Relaxed surfaces of CuGeAsS (Cc)

Miller indices refer to the conventional cell with roughly a = 7.7 Å, b = 7.7 Å, c = 6.7 Å, beta = 125.2°. A slab's termination, or an adsorbate's site, needn't be the most stable one. Unless it was free, the lattice is the bulk crystal's, which may come from another functional.

A (11-1) slab (6 As, 6 Cu, 6 Ge and 6 S atoms), relaxed in r2SCAN with the first 10 atoms held:
24
Lattice="5.4528 0 0 2.7192 6.0543 0 0 0 28.0855" pbc="T T F"
Cu 1.973 3.96 11.272
S 6.216 2.092 11.942
Ge 2.135 0.283 12.57
As 3.33 4.551 13.114
Ge 4.781 2.732 13.719
As 3.494 0.84 14.475
Cu 7.593 5.073 15.078
S 6.156 3.308 15.544
Cu 1.974 1.51 16.144
S 3.484 5.696 16.813
S 6.276 4.634 7.324
As 0.545 0.931 8.014
Ge 1.849 2.886 8.24
Ge 4.751 5.289 8.867
As 3.611 3.321 9.705
Cu 4.964 1.438 10.104
S 6.152 5.802 10.694
Ge 4.839 3.892 17.451
As 3.375 2.049 17.961
Ge 4.839 0.263 18.654
As 6.288 4.388 19.338
Cu 1.791 2.274 19.61
Cu 4.72 5.74 20.197
S 5.788 0.922 20.611

A (010) slab (6 As, 6 Cu, 6 Ge and 6 S atoms), relaxed in r2SCAN:
24
Lattice="6.6369 0 0 2.1687 6.2839 0 0 0 24.0072" pbc="T T F"
S 5.659 3.896 6.922
As 1.067 0.649 7.014
Cu 7.492 2.907 7.748
Ge 5.307 5.908 7.701
Cu 4.566 3.305 8.841
Ge 0.025 0.007 9.054
As 4.439 0.922 9.209
S 2.304 3.906 9.154
As 5.594 3.965 10.914
S 1.152 0.76 11.019
Cu 3.347 0.04 11.135
Ge 1.211 3.12 11.102
Cu 0.028 0.04 12.872
Ge 4.529 3.12 12.905
S 4.471 0.76 12.988
As 2.275 3.965 13.093
As 1.121 0.922 14.798
S 5.623 3.906 14.853
Ge 3.344 0.007 14.953
Cu 1.247 3.305 15.166
Cu 4.174 2.907 16.26
Ge 8.626 5.908 16.306
As 4.386 0.649 16.993
S 2.341 3.896 17.085

A (11-1) slab (12 As, 12 Cu, 12 Ge and 12 S atoms), relaxed in r2SCAN with the first 22 atoms held:
48
Lattice="6.6369 0 0 2.1687 9.9483 0 0 0 28.7547" pbc="T T F"
S 5.539 1.718 11.342
S 3.305 6.692 11.342
Cu 2.186 4.797 11.942
Cu 6.589 9.771 11.942
S 2.221 0.161 12.611
S 6.624 5.135 12.611
Ge 5.535 3.142 13.239
Ge 3.301 8.116 13.239
As 3.282 3.801 13.783
As 7.685 8.775 13.783
Ge 2.217 1.732 14.389
Ge 6.62 6.706 14.389
As 6.601 2.131 15.144
As 4.367 7.105 15.144
Cu 5.505 0.126 15.747
Cu 3.271 5.1 15.747
S 3.305 0.713 16.213
S 7.708 5.688 16.213
Cu 6.589 3.792 16.813
Cu 4.355 8.766 16.813
S 4.39 4.13 17.482
S 2.156 9.104 17.482
S 4.292 1.379 7.748
Cu 6.281 0.653 7.9
S 2.304 6.091 7.979
Ge 5.752 9.02 8.024
As 5.446 4.911 8.721
Ge 1.112 4.466 8.904
As 3.537 9.644 8.937
Ge 4.478 2.839 9.527
Ge 2.223 7.742 9.541
As 6.598 8.189 10.215
As 2.224 3.032 10.382
Cu 5.55 6.145 10.768
Cu 1.056 1.053 10.857
Ge 3.32 2.155 18.142
Ge 7.74 7.118 18.16
As 1.025 2.695 18.641
As 5.464 7.731 18.594
Ge 4.357 5.709 19.332
Ge 6.688 0.572 19.384
As 4.4 1.052 20.019
As 2.129 6.177 20.104
Cu 7.275 4.363 20.184
Cu 5.02 9.296 20.243
Cu 4.975 3.062 20.843
S 3.048 9.473 21.099
S 5.438 5.09 21.224

A (10-1) slab (8 As, 8 Cu, 8 Ge and 8 S atoms), relaxed in r2SCAN with the first 16 atoms held:
32
Lattice="6.6369 0 0 0 7.7124 0 0 0 24.4035" pbc="T T F"
Ge 4.451 1.018 10.212
Ge 1.133 2.838 10.212
Cu 4.42 4.941 10.251
Cu 1.102 6.628 10.251
As 2.198 0.851 11.05
As 5.516 3.006 11.05
S 2.221 4.78 10.983
S 5.539 6.789 10.983
Cu 2.186 1.084 13.393
Cu 5.505 2.772 13.393
Ge 2.217 4.875 13.354
Ge 5.535 6.694 13.354
S 6.624 0.923 14.125
S 3.305 2.933 14.125
As 6.601 4.707 14.192
As 3.282 6.862 14.192
Ge 0.178 4.841 6.846
Ge 3.496 6.728 6.846
Cu 0.073 0.97 7.657
Cu 3.391 2.886 7.657
S 4.49 0.934 7.875
S 1.171 2.922 7.875
As 4.611 4.826 7.868
As 1.293 6.742 7.868
Ge 6.603 0.95 16.562
Ge 3.285 2.907 16.562
Cu 6.458 4.9 16.569
Cu 3.14 6.668 16.569
S 4.28 4.797 17.196
S 0.961 6.772 17.196
As 4.315 0.87 17.347
As 0.997 2.986 17.347

A (021) slab (8 As, 8 Cu, 8 Ge and 8 S atoms), relaxed in r2SCAN with the first 16 atoms held:
32
Lattice="6.6428 0 0 0.0107 7.7105 0 0 0 24.5329" pbc="T T F"
As 2.856 3.84 10.21
S 6.069 1.845 10.324
S 2.803 7.628 10.258
As 6.049 5.768 10.395
Ge 0.6 3.778 11.042
Cu 0.642 7.683 10.987
Ge 3.856 1.85 11.131
Cu 3.821 5.756 11.183
As 0.623 7.699 13.35
S 0.559 3.776 13.398
As 3.805 1.916 13.534
S 3.836 5.704 13.464
Cu 5.041 3.831 14.127
Ge 5.01 7.636 14.182
Cu 1.577 1.903 14.323
Ge 1.623 5.709 14.271
As 5.265 0.376 7.007
S 5.41 4.202 7.008
S 1.864 6.313 7.175
Cu 3.249 4.557 7.389
Ge 3.043 0.433 7.966
As 1.951 2.692 7.95
Ge 6.237 6.048 7.953
Cu 6.229 2.311 8.062
As 4.81 3.444 16.507
S 4.883 7.485 16.467
S 1.418 1.804 16.578
Cu 5.863 5.476 16.677
As 1.529 5.638 16.667
Cu 2.666 7.684 16.676
Ge 2.641 3.61 17.501
Ge 5.935 1.625 17.74
